Relaxed point defects in Mg3MoO6 (R-3)

Each is one defect in a periodic cell, named by the atoms that it adds and removes. Nearby atoms may have rearranged, and its site needn't be the most stable one. Unless it was free, the lattice is the bulk crystal's, which may come from another functional.

One Mg vacancy (Mg23Mo8O48, charge -1, atomic moments summing to 0.9 μB), loosely relaxed in r2SCAN:
79
Lattice="0 0 -10.1142 -8.6075 4.9696 -3.3714 8.6075 4.9696 -3.3714" pbc="T T T"
O 0.617 8.555 -15.676
Mg -1.354 8.204 -14.795
O -3.675 5.969 -14.122
O 4.913 5.964 -14.137
O 2.712 7.619 -14.105
O -0.972 8.617 -12.866
O 7.008 4.972 -12.456
O -1.534 5.136 -12.39
O 0.634 3.573 -12.342
O 0.89 6.183 -12.337
Mg -3.532 5.427 -12.201
Mg 5.084 5.435 -12.204
Mg 2.145 7.773 -12.142
Mg -1.372 3.291 -11.429
Mg -6.454 4.621 -11.392
Mg 2.133 4.648 -11.365
Mg -0.787 7.021 -11.412
O 3.395 6.205 -11.261
O -2.803 7.275 -11.281
O -5.201 6.208 -11.242
O 2.703 2.675 -10.751
O -3.343 3.764 -10.773
O 5.251 3.763 -10.764
O 0.628 8.425 -10.771
Mo -4.289 7.441 -10.09
Mo -0.029 0.098 -9.994
O -0.951 4.133 -9.649
O -7.018 4.766 -9.475
O -0.741 6.499 -9.469
O 1.618 4.788 -9.428
O 0.967 1.216 -8.992
O 4.937 6.062 -8.971
O 2.817 7.634 -8.982
Mg -2.908 4.195 -8.855
O -3.644 6.073 -8.947
Mg 2.198 2.789 -8.815
Mg 5.628 4.168 -8.832
Mg 0.856 8.074 -8.825
Mo 8.561 4.994 -8.51
Mo 0.083 4.885 -8.263
Mg 3.002 5.796 -8.09
O -2.851 2.33 -7.977
Mg -5.696 5.736 -8.003
Mg -2.125 7.175 -8.002
O -0.871 8.72 -7.979
O -4.918 3.899 -7.904
O 3.697 3.869 -7.893
O 0.927 6.357 -7.451
O 6.986 5.108 -7.397
O 0.755 3.532 -7.319
O -1.547 5.131 -7.347
Mo -4.228 2.496 -6.798
O -5.264 6.146 -6.088
O 3.31 6.172 -6.123
O -2.717 7.229 -6.093
O -0.648 1.476 -6.021
O 2.789 2.619 -5.577
O -3.391 3.706 -5.579
O 5.173 3.728 -5.59
Mg 1.321 6.674 -5.477
Mg 0.785 2.899 -5.407
Mg 6.53 5.24 -5.448
Mg -2.151 5.273 -5.429
Mo -4.319 7.437 -5.057
Mo 4.288 7.427 -5.055
Mg -5.135 4.457 -4.662
Mg 3.491 4.486 -4.659
Mg -2.177 2.147 -4.642
O 1.506 4.807 -4.556
O -0.607 6.338 -4.563
O -0.891 3.709 -4.506
O -7.116 4.825 -4.519
O 0.965 1.261 -4.006
Mo 0.006 4.961 -3.369
O -2.711 2.273 -2.719
O -4.954 3.95 -2.714
O 3.653 3.937 -2.736
Mg 1.318 1.652 -2.081
O -0.635 1.435 -1.116

One Mo vacancy (Mg24Mo7O48, charge -6), loosely relaxed in r2SCAN:
79
Lattice="0 0 -10.1142 -8.6075 4.9696 -3.3714 8.6075 4.9696 -3.3714" pbc="T T T"
O 0.765 8.338 -15.412
Mg -1.081 8.368 -15.006
O -3.681 5.913 -14.101
O 2.929 7.478 -13.948
O -0.98 8.649 -12.842
O -5.041 3.996 -12.724
O 0.706 3.636 -12.386
O -1.504 5.104 -12.296
Mg 5.049 5.452 -12.308
O 0.895 6.232 -12.336
Mg -3.492 5.403 -12.168
Mg 2.13 7.809 -12.193
O 6.844 5.107 -12.032
Mo 0.001 9.936 -11.801
Mg -6.7 4.807 -11.624
Mg 2.184 4.645 -11.433
Mg -0.776 7.029 -11.401
Mg -1.352 3.326 -11.291
O 3.44 6.213 -11.307
O -2.763 7.31 -11.267
O -5.102 6.174 -11.21
O 2.622 2.598 -10.884
O 0.625 8.445 -10.756
O -3.27 3.793 -10.737
O 4.998 3.678 -10.582
Mo -4.303 7.45 -10.115
O -0.685 6.169 -9.646
O 1.644 4.729 -9.499
O -7.002 4.76 -9.47
O -0.939 3.565 -9.345
O 4.955 6.049 -8.963
O 2.798 7.504 -9.02
Mg 2.201 2.836 -8.938
O -3.662 6.084 -8.92
Mg -2.933 4.209 -8.801
Mg 5.701 4.188 -8.829
O 1.009 1.453 -8.659
Mg 0.815 8.211 -8.6
Mo 0 4.967 -8.43
Mg -0.813 1.721 -8.258
O -1.005 8.483 -8.189
Mg 2.935 5.726 -8.057
Mg -5.698 5.748 -8.028
O -4.952 3.887 -7.892
O 3.662 3.852 -7.936
Mg -2.198 7.097 -7.922
O -2.797 2.429 -7.843
O 0.943 6.369 -7.514
O -1.642 5.204 -7.359
O 7.005 5.175 -7.385
O 0.685 3.77 -7.208
Mo -4.302 2.484 -6.743
O -5.001 6.258 -6.273
O -0.625 1.49 -6.1
O 3.275 6.145 -6.121
O -2.618 7.336 -5.974
O 2.766 2.626 -5.591
O 5.107 3.76 -5.648
Mg 1.352 6.607 -5.57
Mg 0.778 2.903 -5.457
O -3.437 3.722 -5.55
Mg -2.179 5.29 -5.425
Mg 6.706 5.128 -5.229
Mo -4.3 7.452 -5.058
O -6.841 4.825 -4.826
Mg -2.127 2.126 -4.661
Mg 3.498 4.534 -4.688
Mg -5.045 4.489 -4.551
O 1.509 4.833 -4.562
O -0.891 3.704 -4.521
O -0.698 6.299 -4.478
O 5.046 5.939 -4.136
O 0.983 1.286 -4.017
Mo 0.002 4.969 -3.372
O -2.92 2.46 -2.904
O 3.687 4.023 -2.756
Mg 1.089 1.566 -1.857
Mo -4.304 2.484 -1.685
O -0.756 1.597 -1.443

One interstitial O atom (Mg24Mo8O49, charge -1, atomic moments summing to 0.9 μB), loosely relaxed in r2SCAN:
81
Lattice="0 0 -10.1142 -8.6075 4.9696 -3.3714 8.6075 4.9696 -3.3714" pbc="T T T"
O 0.604 8.565 -15.728
Mo 4.297 7.448 -15.149
Mg -1.312 8.271 -14.72
O -3.625 5.967 -14.126
O 4.869 6.016 -14.091
O 2.677 7.662 -14.142
Mo 0.007 5 -13.455
O 6.974 5.007 -12.663
O -0.906 8.271 -12.729
O 0.674 3.559 -12.375
O 0.955 6.155 -12.292
O -1.468 5.152 -12.24
Mg -3.492 5.43 -12.187
Mg 5.079 5.4 -12.192
Mg 2.107 7.812 -12.204
Mg -6.474 4.67 -11.458
Mg -1.318 3.265 -11.377
Mg 2.165 4.617 -11.413
O -5.206 6.242 -11.274
O 3.428 6.195 -11.26
Mg -0.74 6.929 -11.324
O -2.776 7.261 -11.217
O 2.75 2.644 -10.752
O -3.332 3.785 -10.765
O 5.29 3.766 -10.79
O 0.668 8.5 -10.844
O 7.601 5.212 -10.289
Mo 4.315 7.443 -10.145
Mo -4.273 7.457 -10.11
O -7.004 4.836 -9.537
O 1.626 4.774 -9.486
O -0.928 3.656 -9.437
O -0.591 6.424 -9.443
O 0.835 1.24 -8.992
O -3.648 6.063 -8.955
O 4.924 6.072 -8.965
O 2.797 7.601 -8.983
Mg 5.691 4.158 -8.877
Mg 0.827 8.004 -8.94
Mg 2.181 2.785 -8.832
Mg -2.917 4.177 -8.834
Mo 8.533 4.977 -8.637
Mo 0.061 4.967 -8.395
Mg -5.704 5.734 -8.047
Mg 2.994 5.756 -8.041
Mg -2.114 7.136 -8.033
O -0.835 8.689 -8.042
Mg -0.749 2.072 -7.936
O -2.776 2.289 -7.928
O -4.918 3.861 -7.928
O 3.72 3.871 -7.914
O 7.001 5.144 -7.504
O 0.756 3.507 -7.383
O -1.554 5.119 -7.371
O 0.99 6.246 -7.368
O -5.246 6.145 -6.115
O 3.363 6.175 -6.11
O -2.692 7.235 -6.113
O -0.629 1.901 -5.876
O 2.851 2.658 -5.553
O -3.413 3.722 -5.611
O 5.215 3.753 -5.595
Mg 6.538 5.267 -5.555
Mg 0.903 3.021 -5.373
Mg -2.123 5.297 -5.448
Mg 1.351 6.675 -5.449
Mo -4.297 7.416 -5.074
Mg -5.099 4.477 -4.656
Mg 3.528 4.495 -4.652
Mg -2.193 2.218 -4.632
O -7.083 4.803 -4.566
O 1.531 4.812 -4.539
O -0.563 6.368 -4.544
O -0.98 3.835 -4.403
O 0.974 1.261 -4.095
Mo 8.575 4.959 -3.416
O -2.709 2.274 -2.71
O 3.675 3.937 -2.73
O -4.944 3.975 -2.721
Mg 1.303 1.633 -2.181
O -0.59 1.393 -1.247

One interstitial Mo atom (Mg24Mo9O48, charge +6), loosely relaxed in r2SCAN:
81
Lattice="0 0 -10.1142 -8.6075 4.9696 -3.3714 8.6075 4.9696 -3.3714" pbc="T T T"
O 0.476 8.6 -15.398
Mo -4.323 7.413 -15.087
Mg -1.612 8.362 -14.987
O 2.447 7.47 -14.253
O 4.84 6.042 -14.165
O -3.604 5.974 -14.107
Mo 0.77 7.849 -13.708
O -0.875 8.538 -12.94
O -1.442 5.125 -12.401
O 7.034 5.245 -12.432
O 0.872 6.465 -12.376
O 0.726 3.646 -12.267
Mg 5.007 5.459 -12.253
Mg -3.512 5.486 -12.185
Mg -6.393 4.849 -11.709
Mg -1.409 3.328 -11.35
Mg 2.311 4.608 -11.324
O -5.213 6.277 -11.27
Mg -0.903 6.933 -11.322
O -2.815 7.313 -11.333
Mg 2.16 7.732 -11.273
O 3.47 6.222 -11.211
O -3.415 3.769 -10.857
O 5.239 3.82 -10.78
O 2.727 2.622 -10.691
O 0.449 8.517 -10.628
Mo -0.128 0.205 -10.244
O -1.006 3.678 -9.492
O -7.094 4.386 -9.459
O 1.569 4.773 -9.514
O -0.718 6.445 -9.449
O 2.754 7.696 -9.17
O 0.854 1.227 -8.999
O -3.61 6.077 -9.011
Mg -3.014 4.176 -8.943
Mg 5.527 4.158 -8.871
O 4.934 6.086 -8.944
Mg 2.137 2.868 -8.783
Mg 0.769 7.93 -8.69
Mo -0.052 4.975 -8.497
Mg 2.928 5.796 -8.203
Mg -0.745 2.059 -8.029
Mg -2.177 7.122 -8.013
O -2.711 2.351 -7.898
O -4.803 3.916 -7.883
O 3.678 3.917 -7.858
Mg -5.35 5.825 -7.941
O -0.911 8.719 -7.783
O 1.015 6.314 -7.543
O 0.655 3.497 -7.427
O 6.923 5.166 -7.439
O -1.495 5.15 -7.322
Mo -4.111 2.515 -6.75
Mo 4.317 2.519 -6.762
O 3.384 6.172 -6.19
O -0.491 1.336 -6.147
O -2.731 7.234 -6.091
O -5.282 6.1 -6.01
Mg 1.427 6.282 -5.737
Mg 0.911 2.924 -5.594
O 5.215 3.702 -5.569
O 2.839 2.591 -5.538
O -3.359 3.696 -5.498
Mg 6.394 5.229 -5.478
Mg -2.195 5.355 -5.483
Mo -0.054 0.121 -4.828
Mg -2.216 2.184 -4.69
Mg -5.136 4.438 -4.701
O -0.839 3.653 -4.555
Mg 3.55 4.396 -4.593
O 1.537 4.718 -4.501
O -0.397 6.419 -4.495
O -7.133 4.775 -4.395
O 0.999 1.286 -3.981
Mo 0.008 4.726 -3.402
O -2.641 2.287 -2.782
O -5.016 3.925 -2.73
O 3.651 3.905 -2.688
Mg 1.475 1.708 -2.031
Mo -4.2 2.443 -1.881
O -0.625 1.464 -1.327

One interstitial Mo atom (Mg24Mo9O48, charge +5, atomic moments summing to 0.9 μB), loosely relaxed in r2SCAN:
81
Lattice="0 0 -10.1142 -8.6075 4.9696 -3.3714 8.6075 4.9696 -3.3714" pbc="T T T"
O 0.53 8.565 -15.398
Mo -4.33 7.399 -15.106
Mg -1.586 8.296 -14.999
O 2.565 7.517 -14.269
O -3.588 5.992 -14.115
O 4.854 6.014 -14.133
Mo 0.746 7.881 -13.647
O -0.911 8.57 -12.913
O -1.426 5.139 -12.374
O 7.063 5.214 -12.404
O 0.894 6.48 -12.369
O 0.728 3.663 -12.322
Mg 5.029 5.418 -12.244
Mg -3.505 5.465 -12.193
Mg -6.378 4.828 -11.686
Mg -1.453 3.315 -11.385
Mg 2.28 4.616 -11.36
O -5.209 6.281 -11.274
Mg -0.898 6.919 -11.311
O -2.806 7.314 -11.328
Mg 2.159 7.753 -11.262
O 3.478 6.218 -11.219
O -3.396 3.82 -10.831
O 5.248 3.808 -10.807
O 2.716 2.622 -10.715
O 0.441 8.533 -10.614
O -0.968 3.67 -9.523
O 1.578 4.775 -9.521
O -7.066 4.419 -9.423
O -0.698 6.449 -9.435
O 2.749 7.663 -9.173
O 0.877 1.208 -9.005
O -3.627 6.084 -9.014
O 4.957 6.076 -8.96
Mg 5.559 4.148 -8.897
Mg -2.98 4.2 -8.92
Mg 2.146 2.85 -8.803
Mg 0.76 7.898 -8.691
Mo -0.039 4.949 -8.497
Mg 2.94 5.791 -8.183
Mg -0.729 2.021 -8.033
Mg -5.388 5.815 -7.971
Mg -2.181 7.122 -8.035
O -2.694 2.346 -7.918
O -4.784 3.915 -7.86
O 3.689 3.908 -7.896
O -0.901 8.683 -7.744
O 1.002 6.277 -7.502
O 0.656 3.475 -7.435
O -1.544 5.105 -7.372
O 6.912 5.199 -7.412
Mo -4.09 2.491 -6.769
Mo 4.321 2.527 -6.775
O -0.48 1.329 -6.153
O 3.437 6.174 -6.233
O -2.742 7.217 -6.123
O -5.284 6.088 -6.023
Mg 1.479 6.393 -5.696
O 2.839 2.611 -5.555
Mg 0.907 2.931 -5.585
O 5.221 3.712 -5.579
O -3.381 3.687 -5.493
Mg -2.209 5.337 -5.52
Mg 6.313 5.319 -5.469
Mo 4.285 7.447 -5.118
Mo -0.07 0.141 -4.82
Mg -5.149 4.413 -4.71
Mg -2.308 2.208 -4.572
O -0.868 3.639 -4.568
Mg 3.538 4.407 -4.606
O 1.532 4.753 -4.529
O -0.475 6.382 -4.498
O -7.135 4.762 -4.424
O 1.015 1.314 -3.996
Mo -0.028 4.758 -3.455
O -4.99 3.964 -2.752
O -2.686 2.316 -2.685
O 3.645 3.897 -2.701
Mg 1.455 1.723 -2.05
O -0.621 1.448 -1.31
Mo -0.116 0.178 -0.132

O in place of one Mg atom (Mg23Mo8O49, charge +2), loosely relaxed in r2SCAN:
80
Lattice="0 0 -10.1142 -8.6075 4.9696 -3.3714 8.6075 4.9696 -3.3714" pbc="T T T"
O 0.586 8.544 -15.757
Mg -1.323 8.217 -14.773
O -3.655 5.974 -14.159
O 2.656 7.639 -14.175
O 4.912 6.009 -14.123
Mo 0.013 4.969 -13.472
O -0.911 8.651 -12.812
O 0.64 3.555 -12.379
O 7.03 5.037 -12.384
O -1.523 5.111 -12.346
O 0.882 6.177 -12.263
Mg 2.29 7.621 -12.253
Mg -3.529 5.405 -12.245
Mg 5.091 5.476 -12.189
Mo 0.142 9.724 -11.659
Mg -1.395 3.238 -11.462
Mg -6.462 4.609 -11.461
Mg -0.862 6.902 -11.49
Mg 2.11 4.613 -11.337
O -5.177 6.201 -11.27
O 3.394 6.172 -11.254
O -2.784 7.295 -11.299
O 2.721 2.688 -10.816
O -3.396 3.787 -10.789
O 5.278 3.757 -10.758
O 0.729 8.395 -10.667
Mo -4.281 7.447 -10.153
Mo -0.083 0.116 -10.003
Mo 4.274 7.459 -10.042
O -0.994 3.868 -9.616
O -7.079 4.798 -9.508
O -0.657 6.584 -9.515
O 1.537 4.635 -9.347
O 1.018 1.199 -9.026
O 4.961 6.077 -8.984
O 2.748 7.546 -8.966
Mg 2.281 2.732 -8.926
Mg -3.026 4.151 -8.858
Mg 5.675 4.199 -8.852
O -3.662 6.095 -8.947
Mo -0.173 5.109 -8.611
Mg 0.818 8 -8.621
O -2.923 2.34 -7.973
Mg 2.86 5.685 -8.002
Mg -5.569 5.785 -8.028
Mg -2.222 7.291 -8.006
O -0.896 8.781 -7.962
O -4.983 3.856 -7.908
O 3.698 3.863 -7.932
O 7.091 5.263 -7.518
O -0.534 2.238 -7.388
O -1.594 5.134 -7.419
O 0.917 6.144 -7.379
O 0.361 3.279 -7.215
O -0.716 1.658 -6.199
O -5.254 6.164 -6.11
O 3.339 6.152 -6.118
O -2.655 7.244 -6.092
O 5.206 3.758 -5.651
O 2.797 2.659 -5.625
O -3.425 3.732 -5.606
Mg -2.13 5.304 -5.453
Mg 6.535 5.287 -5.512
Mg 1.324 6.668 -5.482
Mg 0.893 2.978 -5.209
Mo 4.284 7.435 -5.069
Mg 3.541 4.527 -4.698
Mg -2.226 2.231 -4.598
Mg -5.122 4.585 -4.643
O -0.896 3.733 -4.521
O -7.108 4.815 -4.546
O 1.532 4.821 -4.509
O -0.595 6.358 -4.49
O 0.959 1.281 -4.076
O -4.944 3.938 -2.762
O 3.727 3.931 -2.787
O -2.694 2.276 -2.709
Mg 1.359 1.664 -2.07
Mo 4.335 2.512 -1.727
O -0.604 1.415 -1.156

O in place of one Mg atom (Mg23Mo8O49, charge -2), loosely relaxed in r2SCAN:
80
Lattice="0 0 -10.1142 -8.6075 4.9696 -3.3714 8.6075 4.9696 -3.3714" pbc="T T T"
O 0.621 8.537 -15.643
Mg -1.338 8.181 -14.755
O 4.921 5.945 -14.123
O -3.681 6.003 -14.051
O 2.739 7.571 -14.108
O -4.972 3.959 -12.778
O -0.938 8.594 -12.834
O 0.64 3.558 -12.365
O 7.015 4.93 -12.423
O -1.512 5.112 -12.388
O 0.896 6.181 -12.364
Mg 5.035 5.278 -12.203
Mg -3.512 5.388 -12.161
Mg 2.183 7.753 -12.162
Mg -1.36 3.259 -11.428
Mg -6.451 4.628 -11.399
Mg 2.157 4.634 -11.398
Mg -0.733 7.011 -11.359
O 3.381 6.223 -11.263
O -2.761 7.273 -11.269
O -5.185 6.224 -11.229
O 2.683 2.633 -10.764
O 5.256 3.738 -10.765
O -3.32 3.782 -10.807
O 0.732 8.453 -10.786
Mo -4.262 7.455 -10.115
Mo -0.045 0.067 -9.985
O -0.917 3.923 -9.606
O -6.931 4.738 -9.468
O 1.659 4.781 -9.489
O -0.6 6.534 -9.453
O 5.01 6.04 -9.082
O 0.988 1.194 -9.002
O -3.609 6.085 -8.961
O 2.875 7.64 -9.022
Mg -2.881 4.211 -8.905
Mg 5.68 4.155 -8.854
Mg 2.144 2.828 -8.817
Mg 0.791 7.991 -8.823
O -2.904 2.173 -8.408
Mo 0.024 4.958 -8.424
Mg 2.937 5.76 -8.108
Mg -5.656 5.736 -8.029
Mg -2.062 7.174 -8.027
O -4.805 3.893 -7.93
O 3.735 3.877 -7.913
O -0.884 8.768 -7.938
O 1.051 6.383 -7.481
O 0.79 3.662 -7.355
O 7.019 5.13 -7.414
O -1.488 5.264 -7.346
O -2.368 2.876 -7.25
Mo -4.239 2.518 -6.773
O 3.392 6.174 -6.164
O -0.491 1.434 -6.074
O -5.241 6.1 -6.089
O -2.75 7.229 -6.104
O 2.82 2.63 -5.571
O 5.192 3.742 -5.595
Mg 0.813 2.937 -5.505
Mg -2.144 5.223 -5.461
Mg 6.548 5.256 -5.458
Mg 1.313 6.652 -5.542
O -3.472 3.728 -5.353
Mo 0.018 0.016 -5.11
Mo -4.321 7.367 -5.037
Mo 4.296 7.396 -5.047
Mg -2.178 2.174 -4.656
O -0.852 3.691 -4.551
Mg -5.165 4.429 -4.587
Mg 3.503 4.446 -4.637
O 1.529 4.83 -4.566
O -0.638 6.311 -4.569
O -7.12 4.769 -4.529
O 1.003 1.263 -3.994
Mo 0.016 4.946 -3.381
O -2.681 2.262 -2.709
O 3.623 3.923 -2.711
Mg 1.317 1.621 -2.057
O -0.61 1.422 -1.114

O in place of one Mg atom (Mg23Mo8O49, charge +1, atomic moments summing to 0.9 μB), loosely relaxed in r2SCAN:
80
Lattice="0 0 -10.1142 -8.6075 4.9696 -3.3714 8.6075 4.9696 -3.3714" pbc="T T T"
O 0.577 8.528 -15.746
Mg -1.331 8.225 -14.794
O 2.649 7.641 -14.167
O -3.661 5.97 -14.135
O 4.884 6.012 -14.106
Mo 0 4.967 -13.473
O -0.929 8.674 -12.825
O 0.65 3.561 -12.375
O 7.027 5.036 -12.415
O -1.529 5.11 -12.332
O 0.858 6.194 -12.282
Mg -3.542 5.39 -12.226
Mg 5.079 5.444 -12.187
Mg 2.285 7.615 -12.24
Mo 0.139 9.743 -11.682
Mg -6.471 4.602 -11.474
Mg -0.876 6.914 -11.499
Mg -1.407 3.236 -11.444
Mg 2.113 4.613 -11.345
O 3.367 6.152 -11.252
O -2.796 7.317 -11.304
O -5.183 6.191 -11.231
O 2.719 2.689 -10.783
O -3.383 3.782 -10.789
O 5.278 3.762 -10.755
O 0.706 8.394 -10.697
Mo 4.319 7.444 -10.115
Mo -4.295 7.456 -10.144
Mo -0.06 0.104 -10.023
O -0.98 3.858 -9.6
O -7.101 4.81 -9.528
O -0.67 6.576 -9.527
O 1.539 4.669 -9.378
O 1.032 1.171 -9.047
O 2.757 7.585 -8.984
Mg 2.215 2.749 -8.89
Mg -3.025 4.145 -8.866
Mg 5.667 4.22 -8.858
O -3.629 6.103 -8.939
O 4.903 6.066 -8.943
Mo -0.151 5.118 -8.608
Mg 0.838 8.02 -8.648
O -2.939 2.316 -7.956
Mg 2.901 5.743 -8.047
Mg -5.542 5.784 -8.003
Mg -2.223 7.307 -7.99
O -0.892 8.764 -7.978
O -4.988 3.871 -7.934
O 3.649 3.855 -7.9
O 7.085 5.286 -7.532
O -0.435 2.283 -7.393
O -1.548 5.11 -7.398
O 0.928 6.171 -7.4
O 0.562 3.24 -7.259
O -0.666 1.743 -6.21
O -5.261 6.156 -6.088
O 3.334 6.153 -6.118
O -2.67 7.223 -6.081
O 5.208 3.773 -5.654
O 2.827 2.649 -5.56
O -3.425 3.724 -5.597
Mg -2.147 5.291 -5.453
Mg 6.554 5.281 -5.518
Mg 1.312 6.66 -5.49
Mg 0.909 2.98 -5.206
Mo 4.272 7.422 -5.07
Mo -4.287 7.457 -5.06
Mg -5.154 4.507 -4.668
Mg 3.539 4.512 -4.677
Mg -2.269 2.241 -4.605
O -7.119 4.813 -4.564
O -0.899 3.724 -4.499
O 1.529 4.824 -4.511
O -0.615 6.351 -4.494
O 0.963 1.278 -4.072
O 3.724 3.914 -2.772
O -2.707 2.269 -2.705
O -4.957 3.94 -2.745
Mg 1.352 1.65 -2.063
O -0.614 1.42 -1.164

O in place of one Mg atom (Mg23Mo8O49, charge -1, atomic moments summing to 0.9 μB), loosely relaxed in r2SCAN:
80
Lattice="0 0 -10.1142 -8.6075 4.9696 -3.3714 8.6075 4.9696 -3.3714" pbc="T T T"
O 0.609 8.55 -15.633
Mg -1.332 8.187 -14.737
O 4.91 5.969 -14.094
O 2.719 7.575 -14.101
O -3.71 6.011 -14.042
O -4.976 3.964 -12.767
O -0.917 8.591 -12.815
O 0.616 3.541 -12.395
O 7.003 4.958 -12.391
O -1.525 5.11 -12.405
O 0.909 6.157 -12.359
Mg 5.022 5.266 -12.211
Mg 2.183 7.742 -12.165
Mg -3.521 5.409 -12.149
Mg -1.374 3.248 -11.459
Mg -6.462 4.645 -11.378
Mg 2.158 4.62 -11.427
Mg -0.729 7.01 -11.359
O 3.424 6.236 -11.25
O -2.767 7.275 -11.258
O -5.2 6.255 -11.249
O 2.665 2.641 -10.787
O 5.257 3.735 -10.77
O -3.333 3.79 -10.796
O 0.751 8.421 -10.779
Mo -0.057 0.075 -9.973
O -0.899 3.927 -9.661
O 1.645 4.812 -9.512
O -6.865 4.727 -9.417
O -0.644 6.542 -9.439
O 5.089 6.044 -9.103
O 0.977 1.201 -9.002
Mg -2.852 4.324 -8.951
O -3.656 6.127 -8.959
O 2.851 7.589 -8.99
Mg 5.713 4.138 -8.863
Mg 2.162 2.811 -8.843
Mg 0.728 8 -8.801
Mo 0.025 4.943 -8.47
Mo -8.558 4.988 -8.455
O -2.69 2.202 -8.39
O 3.728 3.904 -7.95
Mg -5.609 5.738 -8.039
Mg 2.864 5.715 -8.035
Mg -2.084 7.173 -8.029
O -4.651 3.849 -7.918
O -0.918 8.774 -7.914
O 0.985 6.374 -7.47
O 0.78 3.67 -7.38
O 7.049 5.147 -7.403
O -1.588 5.173 -7.424
O -2.198 2.717 -7.261
Mo 4.326 2.529 -6.756
Mo -4.292 2.491 -6.674
O -0.447 1.397 -6.116
O -5.242 6.088 -6.088
O 3.365 6.179 -6.148
O -2.752 7.211 -6.109
O 2.803 2.65 -5.588
O 5.168 3.783 -5.618
Mg 0.807 2.953 -5.526
Mg -2.125 5.212 -5.5
Mg 6.54 5.261 -5.453
Mg 1.286 6.662 -5.532
O -3.494 3.732 -5.377
Mo -4.316 7.368 -5.045
Mo 4.273 7.403 -5.031
Mg -2.16 2.167 -4.595
O -0.865 3.687 -4.588
Mg -5.172 4.486 -4.552
Mg 3.484 4.464 -4.636
O 1.51 4.833 -4.573
O -0.647 6.308 -4.579
O -7.133 4.753 -4.53
O 1.006 1.253 -3.987
Mo 0.007 4.946 -3.384
O -2.692 2.258 -2.691
O 3.617 3.928 -2.716
Mg 1.317 1.617 -2.048
O -0.613 1.415 -1.108

O in place of one Mo atom (Mg24Mo7O49, charge +2), loosely relaxed in r2SCAN:
80
Lattice="0 0 -10.1142 -8.6075 4.9696 -3.3714 8.6075 4.9696 -3.3714" pbc="T T T"
O 0.603 8.715 -15.862
Mo 4.233 7.487 -15.025
Mg -1.438 8.223 -14.762
O 2.589 7.821 -14.265
O -3.71 5.998 -14.163
O -0.973 8.673 -12.867
O 0.924 6.249 -12.405
O 0.595 3.641 -12.293
O -1.485 5.218 -12.322
Mg -3.45 5.428 -12.296
O 7.087 5.057 -12.249
Mg 5.043 5.421 -12.215
Mg 2.083 7.863 -12.2
Mg 2.153 4.652 -11.473
Mg -0.76 7.034 -11.454
O -5.131 6.145 -11.39
Mg -1.303 3.511 -11.308
Mg -6.743 4.983 -11.292
O 3.351 6.213 -11.253
O -2.755 7.292 -11.252
O 2.68 2.674 -10.854
O 5.224 3.808 -10.792
O 0.612 8.472 -10.801
O -3.342 3.732 -10.695
Mo -4.264 7.328 -10.134
Mo 4.204 7.403 -10.07
O 1.552 4.758 -9.529
O -0.962 3.643 -9.383
O -7.053 4.825 -9.416
O -0.586 6.573 -9.383
Mg 2.397 2.899 -8.958
O -3.688 5.951 -9.011
Mg 5.604 4.17 -8.864
O 4.92 6.087 -8.89
O 2.732 7.509 -8.877
Mg 0.906 8.277 -8.902
Mg -2.993 4.097 -8.711
Mo -0.011 5.048 -8.559
O 0.869 1.841 -8.358
Mo 8.474 5.01 -8.4
Mg -1.028 1.872 -8.064
Mg -5.748 5.712 -8.062
Mg -2.232 7.021 -7.958
O -2.913 2.228 -7.937
O 3.762 3.854 -7.885
Mg 3.022 5.711 -7.917
O -4.998 3.848 -7.842
O -0.728 8.709 -7.688
O 0.825 3.114 -7.516
O -1.575 5.101 -7.412
O 6.965 5.049 -7.329
O 0.997 5.76 -7.205
O -0.105 9.518 -6.693
O -5.191 6.229 -6.232
O -0.771 1.49 -6.059
O -2.661 7.249 -6.073
O 3.392 6.131 -6.023
O 2.822 2.596 -5.662
O -3.421 3.719 -5.675
Mg 0.797 2.893 -5.467
O 5.264 3.541 -5.495
Mg -2.117 5.283 -5.483
Mg 1.361 6.581 -5.455
Mg 6.41 5.081 -5.359
Mg 3.54 4.424 -4.714
Mg -5.057 4.517 -4.676
O -6.989 4.938 -4.702
Mg -2.187 2.237 -4.642
O -0.903 3.801 -4.56
O -0.534 6.408 -4.568
O 1.546 4.736 -4.502
O 0.906 1.337 -4.051
O 4.947 5.973 -4.061
Mo 0.036 4.986 -3.404
O -4.416 3.671 -2.952
O 3.678 3.994 -2.771
O -2.261 2.248 -2.566
Mg 1.215 1.714 -2.099
Mo 4.271 2.474 -1.775
O -1.122 1.654 -1.719
